Relaxed point defects in AuAgAl2O4 (P2/m)

Each is one defect in a periodic cell, named by the atoms that it adds and removes. Nearby atoms may have rearranged, and its site needn't be the most stable one. Unless it was free, the lattice is the bulk crystal's, which may come from another functional.

Ag in place of one Al atom (Ag11Al19Au10O40, charge -2), loosely relaxed in r2SCAN:
80
Lattice="6.6574 2.8907 -6.1145 -1.6556 8.6721 6.1238 8.348 2.8907 6.1425" pbc="T T T"
Ag 5.832 4.334 -3.045
O 10.087 5.802 -2.063
O 7.497 7.249 -2.111
O 4.811 2.58 -1.969
O 7.851 4.337 -2.03
O 4.825 6.081 -1.957
Ag 2.499 1.435 -0.028
Au 4.968 2.855 0.025
Ag 2.508 4.343 0.035
Ag 7.488 4.332 0.011
Au 4.959 5.794 0.042
Au 10.005 5.781 0.017
Ag 7.499 7.215 0.023
Au 4.998 8.675 0.007
Au 10.005 8.667 0.044
Ag 7.513 10.103 0.022
O 0.195 3.194 1.976
O 5.183 11.265 1.972
O 2.571 1.454 2.109
O 5.02 2.909 2.098
O 7.497 4.334 2.142
O 5.016 5.765 2.12
O 9.926 5.758 2.098
O 2.525 7.21 2.15
O 12.166 7.221 2.067
O 5.001 8.6 2.097
O 9.942 8.682 2.118
O 2.513 10.092 2.126
O 2.585 4.374 2.181
O 7.513 7.221 2.17
O 7.561 10.084 2.174
Al 1.713 2.903 3.06
Al 6.676 2.89 3.065
Al 4.204 4.341 3.097
Al 9.15 4.327 3.052
Al -0.822 4.355 3.066
Al 1.678 5.784 3.073
Al 6.679 5.778 3.086
Al 11.643 5.765 3.089
Al 4.18 7.205 3.081
Al 9.163 7.221 3.088
Al 1.673 8.667 3.057
Al 6.673 8.667 3.082
Al 11.654 8.674 3.1
Al 4.174 10.096 3.063
Al 9.179 10.116 3.079
Al 6.703 11.558 3.057
O 5.858 4.334 4.009
O 10.769 4.295 3.969
O 0.826 7.241 3.98
O 5.835 7.214 4.009
O 10.785 7.216 4.039
O 3.351 8.606 4.041
O 5.834 10.1 4.002
O 10.796 10.147 3.984
O 8.415 11.548 4.04
O 10.843 13.01 3.989
O 3.368 5.78 4.079
O 8.336 5.76 4.051
O 8.345 8.661 4.082
O 13.357 11.632 4.06
Ag 5.865 4.336 6.14
Au 8.378 5.814 6.123
Ag 5.861 7.22 6.145
Au -1.628 8.653 6.091
Au 3.355 8.655 6.116
Ag 5.84 10.122 6.128
Ag 10.842 10.127 6.135
Au 8.358 11.566 6.114
Ag 10.858 13.017 6.135
Au 8.345 8.686 6.156
O 3.354 8.68 8.191
O 8.349 8.735 8.231
O 8.332 11.561 8.193
O 5.867 7.242 8.27
O 5.864 10.127 8.264
Al 5.026 8.674 9.191
Al 2.535 10.12 9.186
Al 7.52 10.136 9.191
O 6.684 11.577 10.154

Ag in place of one Al atom (Ag11Al19Au10O40, charge -1, atomic moments summing to 1 μB), loosely relaxed in r2SCAN:
80
Lattice="6.6574 2.8907 -6.1145 -1.6556 8.6721 6.1238 8.348 2.8907 6.1425" pbc="T T T"
Ag 5.831 4.335 -3.054
O 7.704 4.333 -2.1
O 10.046 5.789 -2.061
O 7.491 7.245 -2.119
O 4.855 2.622 -1.983
O 4.848 6.054 -1.964
Ag 2.496 1.432 -0.021
Au 4.979 2.858 0.033
Ag 2.51 4.345 0.026
Ag 7.481 4.334 0.004
Au 4.986 5.818 0.05
Au 10.005 5.779 0.017
Ag 7.503 7.218 0.02
Au 5.009 8.665 0.009
Au 10.013 8.663 0.041
Ag 7.517 10.099 0.012
O 0.149 3.156 1.989
O 5.157 11.286 1.98
O 2.551 1.451 2.118
O 5.007 2.905 2.1
O 7.507 4.337 2.142
O 5.011 5.763 2.118
O 9.964 5.771 2.096
O 12.306 7.226 2.134
O 5.003 8.602 2.094
O 9.975 8.673 2.115
O 2.516 10.095 2.135
O 2.571 4.373 2.169
O 2.527 7.212 2.154
O 7.523 7.218 2.167
O 7.563 10.076 2.161
Al 1.711 2.921 3.039
Al 6.708 11.532 3.035
Al 4.182 1.448 3.062
Al 6.673 2.893 3.066
Al 4.194 4.339 3.095
Al 9.158 4.33 3.054
Al 11.643 5.748 3.109
Al 1.677 5.788 3.074
Al 6.68 5.775 3.082
Al 4.181 7.202 3.084
Al 9.171 7.221 3.087
Al 1.674 8.661 3.057
Al 6.679 8.657 3.08
Al 11.647 8.7 3.122
Al 4.178 10.07 3.061
Al 9.177 10.116 3.08
O 5.846 4.331 4.006
O 10.782 4.296 3.979
O 8.345 5.764 4.049
O 0.823 7.238 3.977
O 5.838 7.211 4.006
O 10.802 7.218 4.03
O 3.353 8.613 4.047
O 5.837 10.097 3.993
O 10.792 10.156 3.998
O 8.379 11.558 4.043
O 10.832 13.014 3.992
O 3.363 5.775 4.078
O 8.353 8.662 4.077
O 13.351 11.629 4.067
Ag 5.874 4.335 6.145
Au 8.393 5.81 6.115
Ag 5.858 7.223 6.146
Au -1.619 8.649 6.081
Au 3.352 8.652 6.122
Ag 5.84 10.119 6.127
Ag 10.84 10.132 6.147
Au 8.347 11.576 6.119
Ag 10.853 13.013 6.139
Au 8.35 8.689 6.152
O 3.344 8.679 8.198
O 8.344 8.728 8.227
O 8.334 11.565 8.196
O 5.861 7.244 8.28
O 5.86 10.129 8.266
Al 7.519 7.27 9.213
Al 5.019 8.684 9.194
Al 7.516 10.138 9.191
O 6.686 11.578 10.155

Al in place of one O atom (Ag10Al21Au10O39, charge +1), loosely relaxed in r2SCAN:
80
Lattice="6.6574 2.8907 -6.1145 -1.6556 8.6721 6.1238 8.348 2.8907 6.1425" pbc="T T T"
Au 6.696 2.948 -5.967
Al 5.797 4.475 -3.156
O 5.299 2.732 -2.873
O 7.433 4.257 -2.333
O 7.478 7.209 -2.156
O 5.021 5.771 -2.092
O 9.948 5.792 -2.017
Ag 7.476 4.296 -0.059
Au 5.031 8.615 -0.075
Ag 2.552 1.458 -0.033
Ag 2.583 4.289 -0.011
Au 5.018 5.729 0.012
Au 9.933 5.799 0.017
Ag 7.497 7.216 -0.002
Au 9.998 8.67 0.033
Ag 7.474 10.128 0.022
Au 5.11 2.805 0.205
Al 4.084 10.289 1.852
O 0.001 2.936 2.016
O 4.975 8.715 2.023
O 2.597 1.459 2.145
O 7.512 4.39 2.142
O 4.997 5.823 2.097
O 9.967 5.808 2.067
O 12.479 7.316 2.106
O 9.995 8.692 2.11
O 2.544 4.357 2.153
O 2.532 7.239 2.17
O 7.525 7.275 2.153
O 7.557 10.149 2.189
O 4.997 2.972 2.327
Al 11.643 5.792 2.927
Al 1.694 2.907 3.016
Al 1.638 8.656 3.037
Al 4.222 1.502 3.11
Al 6.708 2.954 3.119
Al 9.164 4.349 3.059
Al 4.183 4.381 3.137
Al 1.676 5.787 3.068
Al 6.682 5.825 3.056
Al 9.187 7.247 3.079
Al 4.17 7.262 3.07
Al 6.695 8.702 3.059
Al 11.669 8.7 3.083
Al 9.219 10.12 3.12
Al 6.851 11.594 3.126
O 10.897 4.372 3.935
O 5.864 4.442 4.045
O 8.379 5.818 4.04
O 0.825 7.236 3.986
O 10.88 7.204 3.97
O 5.815 7.313 3.969
O 10.864 10.111 4.028
O 5.873 10.179 3.955
O 13.384 11.555 4.041
O 10.881 13.005 3.994
O 3.352 5.815 4.074
O 3.343 8.719 4.064
O 8.378 8.688 4.077
O 8.416 11.589 4.105
Al 4.162 10.291 4.491
Ag 10.732 13.001 5.99
Ag 5.861 4.361 6.122
Au 8.382 5.791 6.09
Ag 5.867 7.224 6.123
Au 8.404 8.656 6.148
Au 3.319 8.591 6.237
Ag 6.015 10.077 6.246
Ag 10.874 10.088 6.168
Au 8.351 11.559 6.166
O 10.661 12.896 8.048
O 8.361 8.694 8.214
O 8.318 11.558 8.212
O 5.874 7.245 8.274
O 3.355 8.672 8.29
O 5.868 10.128 8.338
Al 7.534 7.263 9.17
Al 5.043 8.679 9.204
Al 7.511 10.16 9.228
O 6.73 11.623 10.147

Al in place of one O atom (Ag10Al21Au10O39, charge +3), loosely relaxed in r2SCAN:
80
Lattice="6.6574 2.8907 -6.1145 -1.6556 8.6721 6.1238 8.348 2.8907 6.1425" pbc="T T T"
Al 5.809 4.493 -2.834
O 7.473 4.253 -2.203
O 2.498 1.4 -2.098
O 5.073 2.895 -2.09
O 7.475 7.19 -2.12
O 4.953 5.834 -2.024
O 10.036 5.766 -2.041
Ag 2.501 1.427 0.047
Au 5.029 2.902 0.015
Ag 2.49 4.293 0.048
Ag 7.543 4.36 -0.02
Au 4.99 5.798 0.047
Au 10.101 5.782 0.049
Ag 7.515 7.208 0.009
Au 4.997 8.673 0.013
Au 9.946 8.706 0.032
Ag 7.478 10.108 0.034
Au 5.093 11.549 0.042
Al 13.146 5.804 1.237
O -0.04 2.87 2.115
O 4.994 2.896 2.057
O 7.554 4.369 2.099
O 4.986 5.792 2.088
O 10.053 5.786 2.139
O 7.531 7.239 2.142
O 4.956 8.684 2.118
O 10.009 8.666 2.112
O 2.538 1.434 2.172
O 2.523 4.321 2.169
O 2.513 7.228 2.178
O 12.572 7.152 2.209
O 7.537 10.136 2.166
O 2.577 10.217 2.178
Al 6.727 2.898 3.017
Al 6.692 5.788 3.035
Al 6.68 8.667 3.041
Al 4.217 1.466 3.051
Al 1.685 2.891 3.056
Al 4.182 4.323 3.055
Al 9.168 4.322 3.062
Al 1.669 5.756 3.088
Al 4.171 7.186 3.075
Al 9.162 7.235 3.09
Al 1.625 8.591 3.122
Al 11.635 8.737 3.13
Al 9.2 10.112 3.096
Al 6.844 11.564 3.162
Al 11.584 5.781 3.312
Al 4.147 9.965 3.272
O 5.856 4.33 3.893
O 5.809 10.205 3.902
O 10.867 13.034 3.909
O 0.802 7.186 4.016
O 5.827 7.243 3.989
O 10.836 7.266 4.043
O 10.827 10.149 4.024
O 3.352 5.764 4.071
O 8.368 5.781 4.059
O 3.295 8.625 4.099
O 8.342 8.682 4.063
O 8.417 11.565 4.098
O 13.35 11.568 4.067
Ag 5.72 4.683 5.943
Ag 10.765 12.675 5.959
Ag 5.846 7.36 6.139
Au 8.347 8.654 6.143
Ag 5.848 10.162 6.096
Au 8.335 5.754 6.15
Au 3.32 8.673 6.173
Ag 10.843 9.99 6.178
Au 8.337 11.528 6.169
O 3.338 8.66 8.215
O 8.353 8.664 8.221
O 5.891 10.097 8.22
O 8.394 11.566 8.216
O 5.863 7.203 8.281
Al 7.519 7.263 9.199
Al 5.036 8.682 9.163
Al 7.511 10.116 9.191
O 6.728 11.564 10.082

Al in place of one O atom (Ag10Al21Au10O39, charge -1), loosely relaxed in r2SCAN:
80
Lattice="6.6574 2.8907 -6.1145 -1.6556 8.6721 6.1238 8.348 2.8907 6.1425" pbc="T T T"
O 6.688 2.868 -3.928
O 6.788 5.883 -3.579
Al 5.867 4.325 -3.024
Al 5.789 7.28 -2.828
Al 8.282 5.887 -2.464
O 5.047 2.885 -2.058
O 7.636 4.234 -2.091
O 10.046 5.649 -2.111
O 4.991 5.751 -1.984
O 7.492 7.366 -1.828
Ag 2.836 4.287 -0.29
Au 10.059 5.674 -0.05
Au 5.055 2.8 0.016
Ag 7.537 4.204 0.018
Ag 12.487 7.151 0.015
Au 5.022 11.556 0.019
Au 5.047 5.769 0.056
Ag 7.512 7.291 0.143
Au 4.967 8.675 0.096
Ag 2.459 1.533 0.322
Al 1.11 3.724 1.254
O 10.076 5.725 1.94
O 10.024 8.692 1.973
O 4.997 2.839 2.111
O 7.485 4.223 2.071
O 4.968 5.739 2.099
O 7.436 7.22 2.102
O 4.986 8.664 2.139
O 7.473 10.144 2.11
O 2.532 7.232 2.239
O 12.628 7.23 2.176
O 2.573 10.107 2.152
O 2.382 4.281 2.407
Al 9.164 7.217 2.928
Al 9.213 4.301 2.982
Al 6.679 5.727 3.016
Al 11.69 5.765 3.022
Al 11.687 8.658 3.021
Al 9.18 10.088 2.981
Al 6.718 2.848 3.069
Al 4.187 4.3 3.053
Al 4.183 7.216 3.104
Al 6.669 8.621 3.068
Al 1.684 8.706 3.094
Al 4.178 10.102 3.115
Al 11.701 11.51 3.112
Al 1.653 5.883 3.217
Al 6.633 11.407 3.152
O 8.384 5.753 3.678
O 10.8 7.211 3.751
O 8.346 8.688 3.811
O 5.828 4.283 3.949
O 10.829 4.36 3.943
O 10.799 10.088 3.938
O 8.338 11.595 3.924
O 5.836 7.174 3.972
O 10.873 12.968 4.017
O 3.391 5.753 4.054
O 0.843 7.333 4.067
O 3.377 8.677 4.085
O 5.85 10.026 4.053
O 13.284 11.573 4.199
Au 8.19 5.518 5.84
Au 8.656 8.32 5.944
Au 3.405 5.789 6.078
Ag 0.843 7.336 6.145
Au 3.377 8.669 6.135
Au 8.396 11.407 6.082
Ag 5.992 7.155 6.16
Ag 5.974 9.955 6.184
Ag 10.846 9.997 6.169
Ag 10.87 12.935 6.161
O 3.372 8.662 8.193
O 8.377 11.5 8.182
O 5.889 10.036 8.302
O 5.932 7.21 8.351
O 8.357 8.623 8.521
Al 2.655 10.069 9.207
Al 7.54 10.102 9.237
O 6.717 11.543 10.116

Al in place of one O atom (Ag10Al21Au10O39, charge +2, atomic moments summing to 0.7 μB), loosely relaxed in r2SCAN:
80
Lattice="6.6574 2.8907 -6.1145 -1.6556 8.6721 6.1238 8.348 2.8907 6.1425" pbc="T T T"
Al 5.808 4.448 -2.923
O 7.47 4.259 -2.214
O 5.076 2.892 -2.076
O 10.043 5.767 -2.069
O 7.484 7.196 -2.117
O 2.478 1.391 -2.043
O 4.984 5.816 -2.049
Au 5.035 2.895 0.002
Ag 7.577 4.379 -0.036
Au 5.011 5.789 0.018
Ag 7.548 7.205 0.011
Au 5.021 8.664 0.003
Au 9.964 8.697 0.035
Ag 7.47 10.121 0.035
Ag 2.458 1.388 0.069
Ag 2.495 4.271 0.073
Au 10.211 5.791 0.062
Au 5.011 11.539 0.44
Al 12.72 5.805 1.118
O 4.988 2.892 2.026
O -0.028 2.885 2.104
O 7.58 4.37 2.085
O 4.983 5.805 2.061
O 7.54 7.237 2.144
O 4.969 8.673 2.098
O 10.011 8.651 2.123
O 2.546 1.436 2.173
O 2.519 4.33 2.172
O 10.059 5.782 2.207
O 2.515 7.231 2.175
O 7.556 10.12 2.172
O 2.514 10.21 2.234
O 12.519 7.152 2.272
Al 4.219 1.465 3.033
Al 6.745 2.895 3.017
Al 4.185 4.32 3.034
Al 6.692 5.782 3.003
Al 6.682 8.667 3.045
Al 1.692 2.891 3.068
Al 9.16 4.307 3.112
Al 1.67 5.771 3.093
Al 4.172 7.196 3.069
Al 9.165 7.225 3.108
Al 1.639 8.623 3.111
Al 11.65 8.712 3.121
Al 9.206 10.106 3.096
Al 6.825 11.56 3.135
Al 4.147 10.012 3.178
Al 11.589 5.779 3.412
O 5.854 4.326 3.825
O 5.805 10.197 3.889
O 0.818 7.199 4.016
O 5.829 7.237 3.978
O 10.839 10.144 4.014
O 3.361 5.769 4.066
O 8.348 5.779 4.075
O 10.816 7.277 4.098
O 3.325 8.647 4.071
O 8.342 8.68 4.074
O 8.413 11.564 4.091
O 13.357 11.566 4.065
Ag 5.791 4.817 5.861
Ag 10.86 12.552 5.887
Ag 5.847 7.424 6.134
Au 3.321 8.673 6.143
Ag 5.86 10.198 6.078
Au 8.347 5.762 6.155
Au 8.346 8.663 6.155
Ag 10.856 9.935 6.176
Au 8.353 11.545 6.174
O 3.336 8.642 8.19
O 8.358 8.672 8.231
O 5.916 10.097 8.205
O 8.394 11.577 8.233
O 5.871 7.203 8.276
Al 5.042 8.68 9.13
Al 7.527 7.259 9.2
Al 7.511 10.14 9.226
O 4.21 10.134 9.962
O 6.702 11.56 10.133

Al in place of one Ag atom (Ag9Al21Au10O40, charge +2), loosely relaxed in r2SCAN:
80
Lattice="6.6574 2.8907 -6.1145 -1.6556 8.6721 6.1238 8.348 2.8907 6.1425" pbc="T T T"
O 6.643 2.878 -4.052
Al 5.842 4.345 -3.068
O 7.532 4.334 -2.202
O 5.019 2.902 -2.059
O 9.984 5.742 -2.114
O 5.028 5.782 -2.078
O 7.485 7.228 -2.145
O 2.487 1.447 -1.872
Al 2.504 1.444 0.002
Au 4.927 2.865 0.004
Ag 2.505 4.331 -0.001
Ag 7.495 4.324 -0.013
Au 5.008 5.779 0
Au 10.004 5.763 0.016
Ag 7.505 7.22 0.01
Au 4.997 8.672 0.014
Au 10.009 8.654 0.014
O 2.518 1.442 1.876
O 0.005 2.9 2.05
O 4.985 2.882 2.066
O 2.522 4.338 2.124
O 10.027 5.747 2.146
O 4.994 5.771 2.078
O 4.978 8.67 2.092
O 10.001 8.666 2.09
O 7.516 10.108 2.143
O 7.526 4.333 2.161
O 2.522 7.224 2.157
O 7.531 7.217 2.165
O 12.537 7.232 2.161
O 2.475 10.119 2.217
Al 1.666 2.912 3.033
Al 6.661 11.536 3.048
Al 6.676 2.889 3.073
Al 4.173 4.329 3.062
Al 9.165 4.338 3.1
Al 1.675 5.782 3.065
Al 6.67 5.774 3.068
Al 11.693 5.808 3.108
Al 4.174 7.211 3.069
Al 9.181 7.228 3.08
Al 1.684 8.649 3.095
Al 6.669 8.658 3.078
Al 11.685 8.686 3.078
Al 4.165 10.107 3.083
Al 9.175 10.116 3.074
O 5.823 4.323 3.991
O 0.826 7.224 4.005
O 5.823 7.216 3.996
O 10.839 7.235 4.014
O 5.819 10.112 3.995
O 10.824 10.127 3.992
O 8.327 11.595 4.011
O 10.828 13.01 3.998
O 3.355 5.762 4.055
O 8.371 5.779 4.08
O 3.344 8.661 4.079
O 8.355 8.679 4.065
O 13.36 11.572 4.078
Ag 5.865 4.332 6.133
Au 8.438 5.763 6.138
Ag 0.843 7.23 6.13
Ag 5.849 7.227 6.135
Au -1.574 8.701 6.122
Au 3.262 8.688 6.133
Au 8.342 8.682 6.14
Ag 5.832 10.122 6.138
Ag 10.851 10.121 6.146
Au 8.354 11.578 6.141
Ag 10.859 13.019 6.17
O 3.326 8.675 8.189
O 8.343 8.69 8.216
O 5.873 7.238 8.276
O 5.875 10.129 8.277
O 8.371 11.601 8.27
Al 7.522 7.241 9.202
Al 5.026 8.679 9.203
Al 2.533 10.114 9.172
Al 7.524 10.123 9.208
O 6.711 11.57 10.204

Al in place of one Ag atom (Ag9Al21Au10O40, charge +1, atomic moments summing to 0.7 μB), loosely relaxed in r2SCAN:
80
Lattice="6.6574 2.8907 -6.1145 -1.6556 8.6721 6.1238 8.348 2.8907 6.1425" pbc="T T T"
O 6.648 2.883 -4.042
Al 5.836 4.34 -3.063
O 7.518 4.333 -2.18
O 5.015 2.898 -2.068
O 5.019 5.781 -2.074
O 9.991 5.752 -2.097
O 7.483 7.227 -2.14
O 2.483 1.446 -1.954
Au 0.068 0.032 -0.002
Al 2.503 1.444 0.002
Au 4.935 2.859 0.006
Ag 2.5 4.312 0
Ag 7.493 4.326 -0.006
Au 5.006 5.776 0.004
Au 10 5.767 0.016
Ag 7.507 7.226 0.01
Au 4.997 8.674 0.01
O 2.521 1.444 1.958
O -0.002 2.896 2.068
O 4.99 2.886 2.08
O 2.523 4.341 2.141
O 4.995 5.775 2.081
O 10.019 5.755 2.129
O 4.988 8.672 2.088
O 9.997 8.669 2.09
O 7.527 4.334 2.157
O 2.523 7.226 2.154
O 7.529 7.221 2.161
O 12.532 7.23 2.164
O 2.489 10.12 2.194
O 7.522 10.107 2.155
Al 1.671 2.903 3.041
Al 6.677 2.891 3.074
Al 4.173 4.332 3.067
Al 9.173 4.337 3.098
Al 1.675 5.78 3.064
Al 6.674 5.777 3.069
Al 11.684 5.797 3.104
Al 4.176 7.218 3.067
Al 9.18 7.227 3.079
Al 1.678 8.66 3.087
Al 6.675 8.665 3.078
Al 11.68 8.679 3.078
Al 4.17 10.113 3.077
Al 9.175 10.116 3.078
Al 6.671 11.547 3.052
O 5.824 4.329 3.989
O 0.826 7.221 3.986
O 5.826 7.221 3.992
O 10.833 7.236 4.001
O 5.823 10.114 3.992
O 10.825 10.122 3.995
O 8.336 11.588 4.027
O 10.828 13.009 3.998
O 3.356 5.772 4.055
O 8.362 5.78 4.068
O 3.351 8.665 4.06
O 8.358 8.674 4.067
O 13.36 11.568 4.075
Ag 5.861 4.333 6.134
Au 3.356 5.77 6.13
Au 8.42 5.761 6.139
Ag 0.849 7.248 6.128
Ag 5.849 7.226 6.135
Au 3.282 8.691 6.132
Au 8.342 8.679 6.14
Ag 5.835 10.12 6.137
Ag 10.848 10.116 6.146
Au 8.357 11.577 6.141
Ag 10.861 13.018 6.162
O 3.335 8.673 8.204
O 8.342 8.68 8.215
O 5.872 7.232 8.278
O 5.873 10.124 8.282
O 8.363 11.592 8.254
Al 7.522 7.234 9.204
Al 5.023 8.676 9.202
Al 2.523 10.116 9.174
Al 7.525 10.121 9.203
O 6.708 11.566 10.19

Al in place of one Au atom (Ag10Al21Au9O40, charge +2), loosely relaxed in r2SCAN:
80
Lattice="6.6574 2.8907 -6.1145 -1.6556 8.6721 6.1238 8.348 2.8907 6.1425" pbc="T T T"
O 6.647 2.884 -4.268
Al 5.827 4.338 -3.083
O 7.467 4.299 -2.188
O 5.038 2.889 -2.119
O 5.014 5.779 -2.078
O 10.002 5.764 -2.064
O 7.477 7.205 -2.137
Ag 2.497 1.411 0
Au 5.017 2.892 -0.014
Ag 2.504 4.327 -0.003
Ag 7.499 4.325 0.011
Au 5.003 5.804 0.002
Au 9.99 5.765 0.019
Ag 7.504 7.22 0.012
Ag 12.51 7.192 0.017
Au 5.003 8.769 0.007
O -0.01 2.874 2.045
O 2.527 1.431 2.118
O 4.997 2.888 2.079
O 2.517 4.322 2.139
O 4.999 5.776 2.08
O 9.994 5.771 2.102
O 12.527 7.226 2.137
O 4.995 8.677 2.056
O 10.002 8.675 2.094
O 2.513 10.115 2.127
O 7.535 10.115 2.135
O 7.539 4.304 2.212
O 2.513 7.222 2.152
O 7.531 7.214 2.161
Al 4.171 10.108 3.041
Al 1.674 2.877 3.055
Al 6.661 2.889 3.093
Al -0.826 4.331 3.059
Al 4.165 4.326 3.064
Al 9.183 4.337 3.105
Al 1.676 5.764 3.065
Al 6.674 5.777 3.078
Al 11.677 5.784 3.075
Al 4.17 7.216 3.069
Al 9.185 7.229 3.078
Al 1.677 8.661 3.072
Al 6.681 8.669 3.07
Al 11.679 8.681 3.083
Al 9.188 10.119 3.084
Al 6.69 11.556 3.052
Al 11.679 11.568 3.092
O 5.814 10.141 3.936
O 5.819 4.33 4.011
O 10.841 4.331 4.02
O 0.828 7.219 4.01
O 5.824 7.231 3.987
O 10.842 7.223 3.996
O 3.36 8.674 4.045
O 10.836 10.123 4.008
O 10.827 13.015 4.028
O 3.353 5.771 4.054
O 8.36 5.767 4.091
O 8.356 8.67 4.067
O 8.355 11.557 4.068
O 13.365 11.571 4.101
Au 8.35 5.678 6.14
Au 3.352 5.779 6.131
Ag 5.851 7.225 6.135
Ag 0.843 7.254 6.13
Au 8.345 8.637 6.146
Al -1.652 8.669 6.121
Au 3.366 8.678 6.129
Ag 5.854 10.121 6.136
Ag 10.857 13.035 6.147
Ag 10.85 10.118 6.151
Au 8.341 11.556 6.161
O 3.351 8.682 8.212
O 8.34 8.667 8.226
O 5.876 7.241 8.283
O 5.887 10.147 8.336
O 8.317 11.556 8.266
Al 2.52 10.113 9.193
Al 7.528 10.109 9.231
O 6.709 11.563 10.415

Au in place of one O atom (Ag10Al20Au11O39, charge +1), loosely relaxed in r2SCAN:
80
Lattice="6.6574 2.8907 -6.1145 -1.6556 8.6721 6.1238 8.348 2.8907 6.1425" pbc="T T T"
Au 6.663 2.899 -6.101
O 6.596 2.851 -3.983
Al 5.794 4.338 -3.042
Al 8.235 5.955 -2.875
O 4.998 2.891 -2.068
O 7.512 4.339 -2.15
O 9.958 5.75 -2.115
O 4.975 5.777 -2.037
O 7.408 7.317 -2.047
Ag 3.175 1.466 -0.624
Au 5.143 2.984 0.039
Ag 2.506 4.276 0.019
Ag 7.533 4.397 0.021
Au 4.971 5.805 0.033
Au 9.976 5.798 -0.033
Ag 12.502 7.219 0.021
Au 4.987 8.688 0.043
Au 9.98 8.659 0.035
Ag 7.465 7.284 0.088
Au 2.141 1.434 1.55
O 9.931 5.834 2.014
O -0.079 2.939 2.147
O 5.002 2.91 2.114
O 4.961 5.787 2.106
O 2.501 7.227 2.136
O 4.98 8.656 2.115
O 9.967 8.67 2.11
O 2.536 10.116 2.1
O 7.464 4.34 2.161
O 2.465 4.392 2.204
O 7.49 7.208 2.204
O 12.51 7.244 2.155
O 7.476 10.054 2.227
Al 1.622 8.658 2.936
Al 9.102 4.341 2.998
Al 11.633 5.806 2.953
Al 6.658 2.897 3.107
Al 4.144 4.354 3.066
Al 1.631 5.837 3.089
Al 6.641 5.773 3.108
Al 4.145 7.221 3.09
Al 9.148 7.22 3.097
Al 6.645 8.613 3.116
Al 11.644 8.669 3.106
Al 4.128 10.086 3.082
Al 9.153 10.093 3.081
Al 14.112 10.148 3.127
Al 11.656 11.554 3.119
Al 6.588 11.39 3.26
O 10.749 4.341 3.703
O 5.79 4.332 4.011
O 5.792 7.196 4.026
O 10.811 7.194 3.98
O 0.792 7.282 3.965
O 3.321 8.661 4.049
O 10.791 10.107 4.023
O 8.308 11.595 4.014
O 10.814 13.009 4.027
O 3.318 5.789 4.077
O 8.347 5.762 4.067
O 8.34 8.654 4.103
O 5.76 10.029 4.077
O 13.32 11.58 4.109
Ag 10.828 10.095 6.146
Au 8.319 11.558 6.093
Ag 10.841 13.004 6.134
Au 8.368 5.768 6.164
Ag 5.895 7.171 6.172
Ag 0.843 7.301 6.152
Au 3.474 8.576 6.16
Au 8.35 8.653 6.176
Ag 5.867 10.092 6.21
O 8.266 11.52 8.138
O 3.347 8.651 8.24
O 5.83 7.23 8.318
O 8.302 8.675 8.25
O 5.83 10.115 8.324
Al 2.572 10.117 9.208
Al 7.482 10.127 9.217
O 6.685 11.582 10.186

Au in place of one O atom (Ag10Al20Au11O39, charge -1), loosely relaxed in r2SCAN:
80
Lattice="6.6574 2.8907 -6.1145 -1.6556 8.6721 6.1238 8.348 2.8907 6.1425" pbc="T T T"
Au 6.624 2.901 -4.472
Al 8.338 5.8 -3.018
Al 5.827 7.232 -3.027
Al 5.789 4.378 -2.842
O 7.483 7.254 -2.099
O 7.516 4.383 -2.035
O 4.991 5.813 -1.986
O 10.04 5.795 -2.025
O 4.939 2.882 -1.937
Ag 2.458 1.408 0.034
Ag 2.483 4.323 0.047
Ag 7.511 4.366 0.014
Au 10.044 5.802 0.022
Ag 7.502 7.246 0.042
Au 5.014 8.704 0.035
Ag 7.484 10.124 0.028
Au 4.938 2.88 0.086
Au 4.987 5.809 0.084
Ag 12.594 7.187 0.069
Au 10.017 8.669 0.06
O 7.447 4.469 2.045
O 4.97 2.9 2.122
O 4.974 5.785 2.142
O 10.004 5.818 2.08
O 9.994 8.664 2.13
O 2.553 1.478 2.232
O -0.001 2.929 2.155
O 2.535 4.346 2.199
O 2.551 7.213 2.181
O 7.517 7.252 2.183
O 4.997 8.63 2.167
O 2.514 10.108 2.226
O 7.545 10.099 2.234
O 12.49 7.238 2.268
Al 6.642 2.889 2.94
Al 9.181 4.37 2.909
Al 4.181 4.346 3.127
Al 1.681 5.785 3.091
Al 6.669 5.795 3.095
Al 11.658 5.773 3.128
Al 4.178 7.214 3.11
Al 9.162 7.225 3.109
Al 1.659 8.661 3.056
Al 6.674 8.667 3.098
Al 11.655 8.663 3.125
Al 9.184 10.099 3.094
Al 11.674 11.536 3.086
Al 9.196 13.013 3.109
Al 6.742 11.57 3.22
Al 4.131 10.073 3.269
O 0.791 7.225 3.917
O 5.858 4.322 3.983
O 10.772 4.315 3.956
O 8.352 5.761 4.032
O 5.833 7.212 4.036
O 10.794 7.219 4.042
O 10.824 10.112 4.022
O 13.358 11.575 4.031
O 10.861 13.011 3.968
O 3.355 5.779 4.102
O 3.325 8.634 4.122
O 8.366 8.66 4.085
O 5.853 10.081 4.077
O 8.401 11.564 4.076
Au 8.366 8.635 6.131
Ag 5.851 10.082 6.127
Au 8.435 11.576 6.093
Au 8.363 5.729 6.17
Ag 5.862 7.187 6.176
Au 3.325 8.646 6.187
Ag 10.878 10.129 6.176
Ag 10.955 13.057 6.173
O 8.465 11.555 8.085
O 8.36 8.634 8.19
O 3.321 8.651 8.24
O 5.797 9.976 8.156
O 5.862 7.178 8.317
Al 7.529 10.073 9.019
O 6.694 11.555 9.585
Au 6.837 11.528 11.565
